Crystal record: ScInTe3 (P3m1)

The formula and the starting structure were drawn at random, so another structure may well be more stable.

Method
Structure relaxed by r2SCAN+D3(BJ) in our DFT code. Also run on that structure: the hybrid HSE06 (VASP). Relaxed separately: PBE+D3(BJ) (our DFT code).

Computing times, on virtual CPUs of a shared Intel Xeon (Granite Rapids) server
Method | k-points | One run
r2SCAN+D3(BJ) (our DFT code) | 11×11×4 | 3.9 min on 1 CPU
r2SCAN+D3(BJ) (GPAW) | 11×11×4 | not given
PBE+D3(BJ) (our DFT code) | 11×11×4 | 2.2 min on 1 CPU
r2SCAN+SOC (our DFT code) | 11×11×4 | 9.2 min on 2 CPUs
HSE06 (VASP) | 6×6×2 | not given
One run is the wall time to compute the 5-atom cell from scratch, at fixed geometry with those k-points, plus any analysis of its bands, orbitals and charges, which differs between methods.

A machine-learned potential finds that this structure, once disturbed, distorts and gains at least 207 meV per atom. Spin-orbit coupling is left out of the properties listed below, though the crystal holds Te. In r2SCAN+D3(BJ), the valence edge lies off the points of symmetry and was only roughly located, which at times puts the hole mass 10% or more off.

Structure
data_ScInTe3
_symmetry_space_group_name_H-M 'P3m1'
_symmetry_Int_Tables_number 156
_cell_length_a 4.333
_cell_length_b 4.333
_cell_length_c 10.656
_cell_angle_alpha 90
_cell_angle_beta 90
_cell_angle_gamma 120
loop_
_atom_site_label
_atom_site_fract_x
_atom_site_fract_y
_atom_site_fract_z
Sc1 0.3333 0.6667 0.5989
In1 0.6667 0.3333 0.1725
Te1 0 0 0.0347
Te2 0.3333 0.6667 0.3447
Te3 0.6667 0.3333 0.7167

Properties
Property | r2SCAN+D3(BJ) | HSE06 | PBE+D3(BJ)
Band gap (eV) | 0.58 | 0.84 | 0.28
Formation energy (eV/atom) | −0.721 | n/a | −0.513
Volume per atom (Å³) | 34.65 | n/a | 33.55
Harmonic-mean electron mass (m_e) | 0.474 | n/a | n/a
Harmonic-mean hole mass (m_e) | 0.63 | n/a | n/a

In r2SCAN+D3(BJ) the gap is indirect; the valence edge is mainly Te p; the conduction edge is mainly Te p, Sc d and In s.

Stability
At 0 K, PBE+D3(BJ) finds a vibration that is very soft or unstable.